Relaxed crystal structures

InAlSnO5 (P63mc), relaxed in r2SCAN+rVV10:
{"group": "P6_3mc", "cell": {"a": 3.32, "c": 18.487}, "sites": [["In", "2b", "1/3", "2/3", 0], ["Al", "2a", 0, 0, 0.159], ["Sn", "2b", "1/3", "2/3", 0.3216], ["O", "2a", 0, 0, 0.0612], ["O", "2a", 0, 0, 0.2625], ["O", "2b", "1/3", "2/3", 0.1647], ["O", "2b", "1/3", "2/3", 0.4469], ["O", "2b", "1/3", "2/3", 0.8553]]}

InAlSnO5 (P2/m), relaxed in r2SCAN+rVV10:
{"group": "P2/m", "cell": {"a": 11.641, "b": 3.179, "c": 10.802, "beta": 98.72}, "sites": [["Sn", "1b", 0, 0.5, 0], ["Sn", "1e", 0.5, 0.5, 0], ["Sn", "2m", 0.5974, 0, 0.3101], ["In", "2n", 0.3298, 0.5, 0.3788], ["In", "2m", 0.0749, 0, 0.3045], ["Al", "2n", 0.1487, 0.5, 0.5969], ["Al", "2m", 0.2646, 0, 0.086], ["O", "2m", 0.2557, 0, 0.2491], ["O", "2n", 0.149, 0.5, 0.4307], ["O", "2m", 0.3661, 0, 0.5026], ["O", "2n", 0.4864, 0.5, 0.305], ["O", "2n", 0.7137, 0.5, 0.3062], ["O", "2m", 0.5541, 0, 0.1145], ["O", "2n", 0.3306, 0.5, 0.0538], ["O", "2m", 0.1195, 0, 0.0088], ["O", "2n", 0.0191, 0.5, 0.1864], ["O", "2m", 0.9125, 0, 0.3775]]}

InAlSnO5 (P-1), relaxed in r2SCAN+rVV10:
{"group": "P-1", "cell": {"a": 7.748, "b": 8.579, "c": 6.27, "alpha": 91.63, "beta": 102.04, "gamma": 105.77}, "sites": [["In", "2i", 0.3575, 0.7065, 0.4616], ["Sn", "2i", 0.3084, 0.6994, 0.9501], ["In", "2i", 0.1114, 0.3751, 0.6182], ["Sn", "2i", 0.1223, 0.9268, 0.1747], ["Al", "2i", 0.2892, 0.056, 0.7147], ["Al", "2i", 0.2867, 0.3349, 0.1691], ["O", "2i", 0.1018, 0.1502, 0.1138], ["O", "2i", 0.1336, 0.6909, 0.1705], ["O", "2i", 0.2743, 0.4563, 0.9486], ["O", "2i", 0.2831, 0.9334, 0.9391], ["O", "2i", 0.096, 0.1339, 0.6725], ["O", "2i", 0.1322, 0.6342, 0.6398], ["O", "2i", 0.2926, 0.4432, 0.4114], ["O", "2i", 0.2976, 0.953, 0.4713], ["O", "2i", 0.4866, 0.2655, 0.2188], ["O", "2i", 0.485, 0.228, 0.7715]]}

InAlSnO5 (Pnnm), relaxed in r2SCAN+rVV10:
{"group": "Pnnm", "cell": {"a": 8.396, "b": 8.698, "c": 6.233}, "sites": [["Sn", "4e", 0, 0, 0.2463], ["In", "4g", 0.3587, 0.1301, 0.5], ["Al", "4g", 0.2386, 0.2463, 0], ["O", "4g", 0.4124, 0.37, 0.5], ["O", "4g", 0.4194, 0.363, 0], ["O", "4g", 0.1031, 0.393, 0], ["O", "8h", 0.2106, 0.1301, 0.231]]}

InAlSnO5 (Pbam), relaxed in r2SCAN+rVV10:
{"group": "Pbam", "cell": {"a": 7.288, "b": 8.381, "c": 5.856}, "sites": [["In", "4g", 0.1342, 0.1589, 0], ["Sn", "4f", 0, 0.5, 0.2518], ["Al", "4h", 0.3913, 0.3546, 0.5], ["O", "4e", 0, 0, 0.2831], ["O", "4g", 0.1738, 0.4278, 0], ["O", "4h", 0.1584, 0.4087, 0.5], ["O", "8i", 0.3731, 0.2135, 0.2487]]}

YAlSnO5 (Pbam), relaxed in r2SCAN+rVV10:
{"group": "Pbam", "cell": {"a": 7.258, "b": 8.621, "c": 5.905}, "sites": [["Y", "4g", 0.1229, 0.1663, 0], ["Sn", "4f", 0, 0.5, 0.2539], ["Al", "4h", 0.3986, 0.3594, 0.5], ["O", "4e", 0, 0, 0.2863], ["O", "4g", 0.1783, 0.4398, 0], ["O", "4h", 0.1664, 0.4206, 0.5], ["O", "8i", 0.3904, 0.218, 0.2512]]}

InAlSnO5 (Cc), relaxed in r2SCAN+rVV10:
{"group": "Ia", "cell": {"a": 12.923, "b": 5.079, "c": 5.464, "beta": 104.78}, "sites": [["Sn", "4a", 0, 0, 0], ["In", "4a", 0.8077, -0.0053, 0.2896], ["Al", "4a", 0.1804, 0.002, 0.753], ["O", "4a", 0.0442, 0.3457, 0.1959], ["O", "4a", 0.9506, 0.8208, 0.2772], ["O", "4a", 0.8337, 0.3829, 0.4025], ["O", "4a", 0.7254, 0.7969, 0.5157], ["O", "4a", 0.6519, 0.3182, 0.5602]]}

InAlSnO5 (P21/c), relaxed in r2SCAN+rVV10:
{"group": "P2_1/c", "cell": {"a": 5.445, "b": 10.359, "c": 7.448, "beta": 109.82}, "sites": [["In", "4e", 0.121, 0.2447, 0.152], ["Al", "4e", 0.2412, 0.5691, 0.6849], ["Sn", "4e", 0.2396, 0.5581, 0.1881], ["O", "4e", 0.0826, 0.7499, 0.1478], ["O", "4e", 0.11, 0.562, 0.8907], ["O", "4e", 0.1384, 0.5663, 0.4239], ["O", "4e", 0.3826, 0.0967, 0.2305], ["O", "4e", 0.4183, 0.1196, 0.7204]]}

InAlSnO5 (P21/c), relaxed in r2SCAN+rVV10:
{"group": "P2_1/a", "cell": {"a": 7.351, "b": 8.717, "c": 6.576, "beta": 114.38}, "sites": [["In", "4e", 0.3074, 0.4086, 0.2611], ["Sn", "4e", 0.5174, 0.2444, 0.7693], ["Al", "4e", 0.7506, 0.4294, 0.2625], ["O", "4e", 0.7621, 0.3542, 0.7524], ["O", "4e", 0.9419, 0.3105, 0.4413], ["O", "4e", 0.0922, 0.2167, 0.102], ["O", "4e", 0.3972, 0.4608, 0.636], ["O", "4e", 0.6845, 0.0551, 0.9001]]}

InAlSnO5 (P2/m), relaxed in r2SCAN+rVV10:
{"group": "P2/m", "cell": {"a": 23.382, "b": 3.183, "c": 10.819, "beta": 99.19}, "sites": [["Sn", "1b", 0, 0.5, 0], ["Sn", "1e", 0.5, 0.5, 0], ["Sn", "2m", 0.2063, 0, 0.684], ["Sn", "2n", 0.4098, 0.5, 0.3734], ["Sn", "2m", 0.4526, 0, 0.6851], ["In", "2m", 0.0374, 0, 0.3064], ["In", "2n", 0.1676, 0.5, 0.3793], ["In", "2n", 0.2405, 0.5, 0.9898], ["In", "2m", 0.3661, 0, 0.066], ["Al", "2n", 0.0758, 0.5, 0.5966], ["Al", "2m", 0.1294, 0, 0.0899], ["Al", "2m", 0.2811, 0, 0.2858], ["Al", "2n", 0.337, 0.5, 0.773], ["O", "2n", 0.0763, 0.5, 0.4312], ["O", "2m", 0.058, 0, 0.0093], ["O", "2n", 0.0107, 0.5, 0.1877], ["O", "2m", 0.045, 0, 0.6239], ["O", "2m", 0.1287, 0, 0.2549], ["O", "2n", 0.1479, 0.5, 0.6739], ["O", "2m", 0.1954, 0, 0.4969], ["O", "2n", 0.1596, 0.5, 0.0621], ["O", "2m", 0.2775, 0, 0.1179], ["O", "2n", 0.2651, 0.5, 0.6933], ["O", "2m", 0.2144, 0, 0.8711], ["O", "2n", 0.2504, 0.5, 0.3119], ["O", "2n", 0.331, 0.5, 0.9353], ["O", "2n", 0.387, 0.5, 0.1882], ["O", "2m", 0.3519, 0, 0.3768], ["O", "2m", 0.3686, 0, 0.7394], ["O", "2m", 0.4463, 0, 1.0072], ["O", "2m", 0.4665, 0, 0.3685], ["O", "2n", 0.4733, 0.5, 0.8041], ["O", "2n", 0.4265, 0.5, 0.5668]]}

InAlSnO5 (C2/m), relaxed in r2SCAN+rVV10:
{"group": "C2/m", "cell": {"a": 12.66, "b": 3.175, "c": 10.93, "beta": 95.25}, "sites": [["Sn", "4i", 0.2556, 0, 0.1268], ["In", "4i", 0.6617, 0, 0.3978], ["Al", "4i", 0.9254, 0, 0.3433], ["O", "4i", 0.8489, 0, 0.2007], ["O", "4i", 0.1761, 0, 0.2773], ["O", "4i", 0.8382, 0, 0.4639], ["O", "4i", 0.4902, 0, 0.3594], ["O", "4i", 0.6745, 0, 0.0403]]}

InAlHfO5 (P2/m), relaxed in r2SCAN+rVV10:
{"group": "P2/m", "cell": {"a": 23.508, "b": 3.19, "c": 10.928, "beta": 98.94}, "sites": [["Hf", "1b", 0, 0.5, 0], ["Hf", "1e", 0.5, 0.5, 0], ["Hf", "2m", 0.2056, 0, 0.684], ["Hf", "2n", 0.4086, 0.5, 0.37], ["Hf", "2m", 0.4522, 0, 0.6852], ["In", "2m", 0.0374, 0, 0.3082], ["In", "2n", 0.1665, 0.5, 0.3773], ["In", "2n", 0.2398, 0.5, 0.9917], ["In", "2m", 0.3651, 0, 0.0636], ["Al", "2n", 0.0755, 0.5, 0.5953], ["Al", "2m", 0.1291, 0, 0.0913], ["Al", "2m", 0.2796, 0, 0.284], ["Al", "2n", 0.3358, 0.5, 0.775], ["O", "2n", 0.0763, 0.5, 0.4319], ["O", "2m", 0.0582, 0, 0.011], ["O", "2n", 0.0117, 0.5, 0.1893], ["O", "2m", 0.0447, 0, 0.6227], ["O", "2m", 0.1275, 0, 0.254], ["O", "2n", 0.1471, 0.5, 0.6726], ["O", "2m", 0.1929, 0, 0.4952], ["O", "2n", 0.1594, 0.5, 0.0639], ["O", "2m", 0.2775, 0, 0.1184], ["O", "2n", 0.2645, 0.5, 0.6952], ["O", "2m", 0.2147, 0, 0.873], ["O", "2n", 0.2488, 0.5, 0.31], ["O", "2n", 0.3295, 0.5, 0.9356], ["O", "2n", 0.3863, 0.5, 0.1867], ["O", "2m", 0.3502, 0, 0.3709], ["O", "2m", 0.3675, 0, 0.7432], ["O", "2m", 0.4458, 0, 1.0101], ["O", "2m", 0.4659, 0, 0.3642], ["O", "2n", 0.4728, 0.5, 0.8054], ["O", "2n", 0.4264, 0.5, 0.567]]}

InAlHfO5 (P-1), relaxed in r2SCAN+rVV10:
{"group": "P-1", "cell": {"a": 7.745, "b": 8.668, "c": 6.276, "alpha": 91.51, "beta": 101.34, "gamma": 105.7}, "sites": [["In", "2i", 0.36, 0.7007, 0.4631], ["Hf", "2i", 0.3052, 0.6984, 0.9499], ["In", "2i", 0.1049, 0.3741, 0.6235], ["Hf", "2i", 0.1278, 0.9337, 0.1847], ["Al", "2i", 0.2907, 0.0571, 0.7175], ["Al", "2i", 0.281, 0.3335, 0.1699], ["O", "2i", 0.1006, 0.1516, 0.1092], ["O", "2i", 0.1361, 0.6926, 0.1766], ["O", "2i", 0.2686, 0.4557, 0.9518], ["O", "2i", 0.279, 0.9326, 0.9367], ["O", "2i", 0.0972, 0.1335, 0.6715], ["O", "2i", 0.1315, 0.6349, 0.638], ["O", "2i", 0.2899, 0.4407, 0.4149], ["O", "2i", 0.2978, 0.9517, 0.4766], ["O", "2i", 0.4829, 0.267, 0.2179], ["O", "2i", 0.4852, 0.2266, 0.7739]]}

InAlSnO5 (P2/m), relaxed in r2SCAN+rVV10:
{"group": "P2/m", "cell": {"a": 6.244, "b": 3.217, "c": 8.967, "beta": 96.84}, "sites": [["In", "1a", 0, 0, 0], ["In", "1e", 0.5, 0.5, 0], ["Al", "2m", 0.2768, 0, 0.6697], ["Sn", "2n", 0.2261, 0.5, 0.3418], ["O", "2m", 0.018, 0, 0.3217], ["O", "2m", 0.3179, 0, 0.878], ["O", "2m", 0.4288, 0, 0.3352], ["O", "2n", 0.1922, 0.5, 0.1054], ["O", "2n", 0.255, 0.5, 0.5728]]}
